Relaxed surfaces of YSi2Th (Pmma)

Miller indices refer to the conventional cell with roughly a = 4.0 Å, b = 4.3 Å, c = 10.8 Å. A slab's termination, or an adsorbate's site, needn't be the most stable one. Unless it was free, the lattice is the bulk crystal's, which may come from another functional.

A (001) slab (4 Si, 2 Th and 2 Y atoms), relaxed in r2SCAN with the first 4 atoms held:
8
Lattice="3.962 0 0 0 4.3607 0 0 0 23.9962" pbc="T T F"
Si 0.991 2.18 10.094
Y 2.972 0 10.798
Th 0.991 2.18 13.176
Si 2.972 0 13.847
Y 0.991 0 7.95
Si 2.972 2.18 8.475
Si 0.991 0 15.455
Th 2.972 2.18 16.105

A (111) slab (16 Si, 8 Th and 8 Y atoms), relaxed in r2SCAN:
32
Lattice="5.8918 0 0 2.6643 11.1471 0 0 0 25.1061" pbc="T T F"
Si 4.046 5.334 7.804
Si 8.34 10.822 7.924
Th 6.986 6.006 8.007
Y 2.717 0.356 8.146
Th 5.598 2.694 8.62
Si 2.663 3.435 8.588
Y 3.947 8.287 8.746
Si 6.894 9.001 8.762
Si 1.241 4.672 10.637
Si 5.537 10.152 10.708
Th 4.194 5.293 10.819
Y 8.479 10.865 10.852
Th 2.887 2.004 11.42
Y 7.137 7.565 11.428
Si 5.832 2.65 11.587
Si 4.187 8.268 11.655
Si 4.413 3.869 13.519
Si 2.831 9.397 13.451
Th 1.467 4.515 13.686
Y 5.773 10.101 13.678
Th 6.052 1.225 14.287
Y 4.431 6.801 14.254
Si 7.373 7.513 14.398
Si 3.113 1.846 14.469
Si 6.016 8.665 16.344
Y 3.072 9.379 16.361
Si 1.69 3.083 16.518
Th 4.648 3.825 16.486
Y 1.637 6.163 16.96
Th 3.26 0.513 17.099
Si 4.57 6.844 17.182
Si 0.308 1.185 17.302

A (100) slab (12 Si, 6 Th and 6 Y atoms), relaxed in r2SCAN:
24
Lattice="4.3607 0 0 0 10.7545 0 0 0 25.525" pbc="T T F"
Si 0 4.853 7.76
Th 2.18 6.992 7.765
Y 0 1.412 7.921
Si 2.18 10.15 7.911
Th 2.18 3.925 9.702
Si 0 6.353 9.676
Si 2.18 0.851 9.838
Y 0 9.289 9.836
Th 2.18 6.913 11.73
Y 0 1.537 11.793
Si 0 4.574 11.763
Si 2.18 9.997 11.806
Si 2.18 0.758 13.719
Y 0 9.217 13.732
Th 2.18 3.841 13.795
Si 0 6.181 13.762
Y 0 1.465 15.689
Si 2.18 9.903 15.687
Si 0 4.402 15.849
Th 2.18 6.83 15.823
Si 2.18 0.604 17.614
Y 0 9.342 17.604
Th 2.18 3.763 17.76
Si 0 5.901 17.765

A (110) slab (16 Si, 8 Th and 8 Y atoms), relaxed in r2SCAN:
32
Lattice="5.8918 0 0 0 10.7545 0 0 0 25.8835" pbc="T T F"
Si 5.407 4.519 7.844
Th 2.446 3.83 7.86
Si 2.437 0.824 7.972
Y 5.387 1.509 8.037
Si 3.996 6.167 9.069
Th 1.028 6.894 9.207
Si 1.009 10.013 9.228
Y 3.932 9.298 9.38
Si 2.598 4.533 10.737
Si 5.535 0.812 10.844
Y 2.587 1.55 10.81
Th 5.55 3.881 10.796
Si 1.321 6.271 12.092
Y 1.258 9.261 12.149
Th 4.258 6.889 12.153
Si 4.193 9.96 12.199
Si 2.825 0.795 13.684
Y 5.761 1.493 13.735
Th 2.76 3.866 13.731
Si 5.698 4.483 13.792
Si 1.484 9.943 15.039
Si 4.42 6.222 15.146
Th 1.469 6.874 15.087
Y 4.432 9.204 15.074
Y 3.087 1.456 16.503
Si 0.117 0.741 16.655
Th 0.098 3.861 16.677
Si 3.022 4.588 16.815
Y 1.632 9.246 17.847
Si 4.581 9.93 17.911
Si 1.612 6.236 18.04
Th 4.572 6.924 18.023

A (001) slab (4 Si, 2 Th and 2 Y atoms), relaxed in RPBE with the first 4 atoms held:
8
Lattice="3.988 0 0 0 4.3771 0 0 0 24.0413" pbc="T T F"
Y 0.997 0 6.699
Si 2.991 2.189 7.218
Si 0.997 2.189 8.866
Y 2.991 0 9.566
Th 0.997 2.189 11.983
Si 2.991 0 12.642
Si 0.997 0 14.281
Th 2.991 2.189 14.918

A (001) slab with N added as an adsorbate (1 N, 8 Si, 4 Th and 4 Y atoms), relaxed in RPBE with the first 8 atoms held:
17
Lattice="3.988 4.3771 0 -3.988 4.3771 0 0 0 24.0413" pbc="T T F"
Y -2.991 4.377 6.699
Y 0.997 4.377 6.699
Si -0.997 2.189 7.218
Si -0.997 6.566 7.218
Si 0.997 2.189 8.866
Si 0.997 6.566 8.866
Y -0.997 4.377 9.566
Y 2.991 4.377 9.566
Th 0.997 2.187 11.981
Th 0.997 6.565 11.981
Si 2.991 4.376 12.524
Si -0.997 4.376 12.647
Si -3.287 4.375 14.255
Si 1.293 4.375 14.255
Th -0.997 2.517 15.189
Th -0.997 6.233 15.189
N -0.997 4.375 16.231

A (001) slab with N added as an adsorbate (1 N, 8 Si, 4 Th and 4 Y atoms), relaxed in RPBE with the first 8 atoms held:
17
Lattice="3.988 4.3771 0 -3.988 4.3771 0 0 0 24.0413" pbc="T T F"
Y -2.991 4.377 6.699
Y 0.997 4.377 6.699
Si -0.997 2.189 7.218
Si -0.997 6.566 7.218
Si 0.997 2.189 8.866
Si 0.997 6.566 8.866
Y -0.997 4.377 9.566
Y 2.991 4.377 9.566
Th 1.012 2.117 11.995
Th 1.012 6.637 11.995
Si -0.944 4.377 12.571
Si 2.958 4.377 12.581
Si 1.13 4.377 14.196
Si -3.229 4.377 14.641
Th -1.054 2.405 15.05
Th -1.054 6.35 15.05
N -1.742 4.377 15.827

A (001) slab (8 Si, 4 Th and 4 Y atoms), relaxed in RPBE with the first 8 atoms held:
16
Lattice="3.988 4.3771 0 -3.988 4.3771 0 0 0 24.0413" pbc="T T F"
Y -2.991 4.377 6.699
Y 0.997 4.377 6.699
Si -0.997 2.189 7.218
Si -0.997 6.566 7.218
Si 0.997 2.189 8.866
Si 0.997 6.566 8.866
Y -0.997 4.377 9.566
Y 2.991 4.377 9.566
Th 0.993 2.19 11.977
Th 0.993 6.564 11.977
Si 2.989 4.377 12.649
Si -1 4.377 12.653
Si -3.026 4.377 14.284
Si 0.966 4.377 14.283
Th -1.026 2.19 14.919
Th -1.026 6.565 14.919
